Relaxed structures: Fm-3m Co2MnSi(111) on Fm-3m PtIn2(111)

4 cells of Co2MnSi(111) on 3 of PtIn2(111), with [1-10] along [1-21]; the film is strained by −0.8% and −0.8% in the plane and +0.8% along its normal. The learned potential PET-MAD placed the film on the substrate, for up to three pairs of terminations. DFT then relaxed up to 6 Å on each side of the interface, with the rest of the substrate held and the rest of the film rigid, and the same atoms of each slab alone.

The interface (32 Co, 24 In, 16 Mn, 12 Pt and 16 Si atoms), relaxed in r2SCAN+rVV10:
100
Lattice="0 7.8221 0 -6.7742 -3.9111 0 0 0 40.32" pbc="T T F"
In -6.769 -1.303 7.079
In -4.511 2.608 7.079
In -2.253 6.519 7.079
Pt -4.511 0 7.915
Pt -6.769 3.911 7.915
Pt -2.253 3.911 7.915
In -6.769 1.305 8.84
In -2.253 1.305 8.84
In -4.511 5.216 8.84
In -6.771 -3.909 10.681
In -4.513 0.002 10.681
In -2.255 3.913 10.681
Pt -4.516 -2.607 11.597
Pt -2.258 1.304 11.597
Pt 0 5.215 11.597
In -2.258 -1.304 12.519
In -4.516 2.607 12.519
In 0 2.607 12.519
In -4.516 -2.607 14.362
In -2.258 1.304 14.362
In 0 5.215 14.362
Pt -6.771 -1.297 15.289
Pt -2.284 -1.252 15.29
Pt -4.511 2.534 15.29
In -6.75 3.919 15.948
In -2.257 3.979 16.01
In -4.56 -0.09 16.382
In -1.908 -0.952 18.038
In -4.706 2.653 17.991
In -6.525 -2.277 18.421
Pt -2.058 3.098 18.442
Pt -4.469 -0.653 19.119
In -0.047 4.554 19.227
Pt -6.479 3.241 19.968
In -3.192 4.995 19.959
In -2.974 1.271 20.082
Co -5.452 -2.575 21.077
Co -1.91 -0.782 21.12
Co -1.727 3.216 21.11
Co -5.342 1.24 21.2
Mn -4.215 -0.718 21.881
Mn -4.194 3.228 21.852
Mn -0.82 1.207 21.967
Mn -0.777 5.157 21.973
Co -6.437 3.2 22.728
Co -3.062 5.155 22.723
Co -6.447 -0.719 22.767
Co -3.073 1.242 22.751
Si -5.318 -2.662 23.493
Si -1.938 -0.721 23.516
Si -5.317 1.234 23.534
Si -1.93 3.197 23.506
Co -4.187 -0.718 24.325
Co -4.188 3.202 24.313
Co -0.806 1.236 24.352
Co -0.803 5.153 24.358
Mn -6.446 -0.719 25.146
Mn -3.065 1.242 25.142
Mn -6.442 3.197 25.137
Mn -3.064 5.149 25.133
Co -5.316 -2.672 25.941
Co -1.934 -0.717 25.942
Co -5.318 1.239 25.946
Co -1.933 3.195 25.944
Si -4.19 -0.717 26.746
Si -0.802 1.238 26.746
Si -4.19 3.194 26.746
Si -0.802 5.149 26.746
Co -6.448 -0.717 27.557
Co -3.061 1.238 27.557
Co -6.448 3.194 27.557
Co -3.061 5.149 27.557
Mn -5.319 -2.673 28.368
Mn -1.932 -0.717 28.368
Mn -5.319 1.238 28.368
Mn -1.932 3.194 28.368
Co -4.19 -0.717 29.179
Co -0.802 1.238 29.179
Co -4.19 3.194 29.179
Co -0.802 5.149 29.179
Si -6.448 -0.717 29.991
Si -3.061 1.238 29.991
Si -6.448 3.194 29.991
Si -3.061 5.149 29.991
Co -5.319 -2.673 30.801
Co -1.932 -0.717 30.801
Co -5.319 1.238 30.801
Co -1.932 3.194 30.801
Mn -4.19 -0.717 31.613
Mn -0.802 1.238 31.613
Mn -4.19 3.194 31.613
Mn -0.802 5.149 31.613
Co -6.448 -0.717 32.424
Co -3.061 1.238 32.424
Co -6.448 3.194 32.424
Co -3.061 5.149 32.424
Si -5.319 -2.673 33.235
Si -1.932 -0.717 33.235
Si -5.319 1.238 33.235
Si -1.932 3.194 33.235

The strained slab of Fm-3m Co2MnSi(111) alone (32 Co, 16 Mn and 16 Si atoms), relaxed in r2SCAN+rVV10:
64
Lattice="0 7.8221 0 -6.7742 -3.9111 0 0 0 25.6" pbc="T T F"
Co -5.313 -2.705 6.81
Co -1.926 -0.75 6.81
Co -5.313 1.206 6.81
Co -1.926 3.162 6.81
Mn -4.184 -0.75 7.597
Mn -0.797 1.206 7.597
Mn -4.184 3.162 7.597
Mn -0.797 5.117 7.597
Co -6.442 -0.749 8.363
Co -3.055 1.206 8.363
Co -6.442 3.162 8.363
Co -3.055 5.117 8.363
Si -5.313 -2.705 9.155
Si -1.926 -0.749 9.155
Si -5.313 1.207 9.155
Si -1.926 3.162 9.155
Co -4.183 -0.748 10.002
Co -0.796 1.207 10.002
Co -4.183 3.163 10.002
Co -0.796 5.118 10.002
Mn -6.441 -0.749 10.777
Mn -3.054 1.207 10.777
Mn -6.441 3.163 10.777
Mn -3.054 5.118 10.777
Co -5.312 -2.704 11.593
Co -1.925 -0.749 11.593
Co -5.312 1.207 11.593
Co -1.925 3.162 11.593
Si -4.183 -0.748 12.395
Si -0.796 1.207 12.395
Si -4.183 3.163 12.395
Si -0.796 5.118 12.395
Co -6.441 -0.748 13.206
Co -3.054 1.207 13.206
Co -6.441 3.163 13.206
Co -3.054 5.118 13.206
Mn -5.312 -2.704 14.017
Mn -1.925 -0.748 14.017
Mn -5.312 1.207 14.017
Mn -1.925 3.163 14.017
Co -4.183 -0.748 14.828
Co -0.796 1.207 14.828
Co -4.183 3.163 14.828
Co -0.796 5.118 14.828
Si -6.441 -0.748 15.639
Si -3.054 1.207 15.639
Si -6.441 3.163 15.639
Si -3.054 5.118 15.639
Co -5.312 -2.704 16.45
Co -1.925 -0.748 16.45
Co -5.312 1.207 16.45
Co -1.925 3.163 16.45
Mn -4.183 -0.748 17.261
Mn -0.796 1.207 17.261
Mn -4.183 3.163 17.261
Mn -0.796 5.118 17.261
Co -6.441 -0.748 18.072
Co -3.054 1.207 18.072
Co -6.441 3.163 18.072
Co -3.054 5.118 18.072
Si -5.312 -2.704 18.883
Si -1.925 -0.748 18.883
Si -5.312 1.207 18.883
Si -1.925 3.163 18.883

The strained slab of Fm-3m Co2MnSi(111) alone (32 Co, 16 Mn and 16 Si atoms), relaxed in r2SCAN+rVV10:
64
Lattice="0 7.8221 0 -6.7742 -3.9111 0 0 0 25.6" pbc="T T F"
Mn -4.515 -0.001 6.612
Mn -1.128 1.954 6.612
Mn -4.515 3.91 6.612
Mn -1.128 5.866 6.612
Co -6.773 0 7.595
Co -3.385 1.955 7.595
Co -6.773 3.911 7.595
Co -3.385 5.866 7.595
Si -5.643 -1.955 8.376
Si -2.256 0 8.376
Si -5.643 1.956 8.376
Si -2.256 3.912 8.376
Co -4.514 0.001 9.14
Co -1.127 1.956 9.14
Co -4.514 3.912 9.14
Co -1.127 5.867 9.14
Mn -6.772 -3.91 9.982
Mn -3.385 -1.955 9.982
Mn -6.772 0.001 9.982
Mn -3.385 1.957 9.982
Co -5.643 -1.954 10.793
Co -2.256 0.001 10.793
Co -5.643 1.957 10.793
Co -2.256 3.912 10.793
Si -4.514 0.001 11.583
Si -1.127 1.957 11.583
Si -4.514 3.912 11.583
Si -1.127 5.868 11.583
Co -6.772 -3.91 12.395
Co -3.385 -1.954 12.395
Co -6.772 0.001 12.395
Co -3.385 1.957 12.395
Mn -5.643 -1.954 13.206
Mn -2.256 0.001 13.206
Mn -5.643 1.957 13.206
Mn -2.256 3.912 13.206
Co -4.514 0.001 14.017
Co -1.127 1.957 14.017
Co -4.514 3.912 14.017
Co -1.127 5.868 14.017
Si -6.772 -3.91 14.828
Si -3.385 -1.954 14.828
Si -6.772 0.001 14.828
Si -3.385 1.957 14.828
Co -5.643 -1.954 15.639
Co -2.256 0.001 15.639
Co -5.643 1.957 15.639
Co -2.256 3.912 15.639
Mn -4.514 0.001 16.45
Mn -1.127 1.957 16.45
Mn -4.514 3.912 16.45
Mn -1.127 5.868 16.45
Co -6.772 -3.91 17.261
Co -3.385 -1.954 17.261
Co -6.772 0.001 17.261
Co -3.385 1.957 17.261
Si -5.643 -1.954 18.072
Si -2.256 0.001 18.072
Si -5.643 1.957 18.072
Si -2.256 3.912 18.072
Co -4.514 0.001 18.883
Co -1.127 1.957 18.883
Co -4.514 3.912 18.883
Co -1.127 5.868 18.883

The interface (32 Co, 24 In, 16 Mn, 12 Pt and 16 Si atoms), relaxed in r2SCAN+rVV10:
100
Lattice="0 7.8221 0 -6.7742 -3.9111 0 0 0 40.32" pbc="T T F"
In -6.769 -1.303 6.758
In -4.511 2.608 6.758
In -2.253 6.519 6.758
Pt -4.511 0 7.593
Pt -6.769 3.911 7.593
Pt -2.253 3.911 7.593
In -6.769 1.305 8.519
In -2.253 1.305 8.519
In -4.511 5.216 8.519
In -6.771 -3.909 10.359
In -4.513 0.002 10.359
In -2.255 3.913 10.359
Pt -4.516 -2.607 11.275
Pt -2.258 1.304 11.275
Pt 0 5.215 11.275
In -2.258 -1.304 12.197
In -4.516 2.607 12.197
In 0 2.607 12.197
In -4.516 -2.607 14.041
In -2.258 1.304 14.041
In 0 5.215 14.041
Pt -4.539 2.6 14.94
Pt -6.753 -1.323 14.957
Pt -2.255 -1.273 14.952
In -2.246 3.919 15.742
In -4.517 -0.004 15.93
In -0.006 -0.001 15.935
In -4.535 2.678 17.642
In -6.75 -1.406 17.7
In -2.2 -1.224 17.698
Pt -2.218 3.952 18.405
Pt -4.489 -0.236 18.785
Pt -0.056 0.134 19.02
In -6.641 1.321 19.07
In -2.478 1.422 19.403
In -4.395 5.047 19.617
Si -3.937 -0.634 21.25
Si -0.534 1.209 21.253
Si -3.911 3.093 21.401
Si -0.718 5.078 21.43
Co -6.221 3.144 21.772
Co -6.228 -0.738 21.925
Co -2.808 1.22 22.003
Co -2.907 5.123 21.966
Mn -1.708 -0.749 22.643
Mn -5.134 -2.7 22.655
Mn -5.115 1.228 22.66
Mn -1.693 3.163 22.692
Co -3.976 -0.736 23.575
Co -0.585 1.202 23.586
Co -3.977 3.172 23.637
Co -0.587 5.131 23.651
Si -6.225 -0.747 24.372
Si -2.841 1.209 24.396
Si -6.232 3.173 24.373
Si -2.858 5.133 24.385
Co -5.107 -2.7 25.154
Co -1.713 -0.745 25.159
Co -5.105 1.218 25.164
Co -1.714 3.173 25.171
Mn -3.975 -0.741 25.988
Mn -0.587 1.214 25.993
Mn -3.974 3.17 26.012
Mn -0.586 5.126 26.017
Co -6.232 -0.741 26.796
Co -2.845 1.214 26.796
Co -6.232 3.17 26.796
Co -2.845 5.125 26.796
Si -5.103 -2.697 27.607
Si -1.716 -0.741 27.607
Si -5.103 1.214 27.607
Si -1.716 3.17 27.607
Co -3.974 -0.741 28.418
Co -0.587 1.214 28.418
Co -3.974 3.17 28.418
Co -0.587 5.125 28.418
Mn -6.232 -0.741 29.229
Mn -2.845 1.214 29.229
Mn -6.232 3.17 29.229
Mn -2.845 5.125 29.229
Co -5.103 -2.697 30.04
Co -1.716 -0.741 30.04
Co -5.103 1.214 30.04
Co -1.716 3.17 30.04
Si -3.974 -0.741 30.851
Si -0.587 1.214 30.851
Si -3.974 3.17 30.851
Si -0.587 5.125 30.851
Co -6.232 -0.741 31.662
Co -2.845 1.214 31.662
Co -6.232 3.17 31.662
Co -2.845 5.125 31.662
Mn -5.103 -2.697 32.473
Mn -1.716 -0.741 32.473
Mn -5.103 1.214 32.473
Mn -1.716 3.17 32.473
Co -3.974 -0.741 33.284
Co -0.587 1.214 33.284
Co -3.974 3.17 33.284
Co -0.587 5.125 33.284

The strained slab of Fm-3m Co2MnSi(111) alone (32 Co, 16 Mn and 16 Si atoms), relaxed in r2SCAN+rVV10:
64
Lattice="0 7.8221 0 -6.7742 -3.9111 0 0 0 25.6" pbc="T T F"
Si -3.93 -0.733 6.953
Si -0.543 1.223 6.953
Si -3.93 3.178 6.953
Si -0.543 5.134 6.953
Co -6.188 -0.733 7.622
Co -2.801 1.222 7.622
Co -6.188 3.178 7.622
Co -2.801 5.134 7.622
Mn -5.059 -2.688 8.221
Mn -1.672 -0.732 8.221
Mn -5.059 1.223 8.221
Mn -1.672 3.179 8.221
Co -3.93 -0.732 9.227
Co -0.543 1.223 9.227
Co -3.93 3.179 9.227
Co -0.543 5.134 9.227
Si -6.188 -0.733 9.979
Si -2.801 1.222 9.979
Si -6.188 3.178 9.979
Si -2.801 5.133 9.979
Co -5.059 -2.688 10.759
Co -1.672 -0.733 10.759
Co -5.059 1.223 10.759
Co -1.672 3.179 10.759
Mn -3.93 -0.733 11.606
Mn -0.543 1.223 11.606
Mn -3.93 3.178 11.606
Mn -0.543 5.134 11.606
Co -6.188 -0.733 12.395
Co -2.801 1.222 12.395
Co -6.188 3.178 12.395
Co -2.801 5.133 12.395
Si -5.059 -2.689 13.206
Si -1.672 -0.733 13.206
Si -5.059 1.222 13.206
Si -1.672 3.178 13.206
Co -3.93 -0.733 14.017
Co -0.543 1.222 14.017
Co -3.93 3.178 14.017
Co -0.543 5.133 14.017
Mn -6.188 -0.733 14.828
Mn -2.801 1.222 14.828
Mn -6.188 3.178 14.828
Mn -2.801 5.133 14.828
Co -5.059 -2.689 15.639
Co -1.672 -0.733 15.639
Co -5.059 1.222 15.639
Co -1.672 3.178 15.639
Si -3.93 -0.733 16.45
Si -0.543 1.222 16.45
Si -3.93 3.178 16.45
Si -0.543 5.133 16.45
Co -6.188 -0.733 17.261
Co -2.801 1.222 17.261
Co -6.188 3.178 17.261
Co -2.801 5.133 17.261
Mn -5.059 -2.689 18.072
Mn -1.672 -0.733 18.072
Mn -5.059 1.222 18.072
Mn -1.672 3.178 18.072
Co -3.93 -0.733 18.883
Co -0.543 1.222 18.883
Co -3.93 3.178 18.883
Co -0.543 5.133 18.883
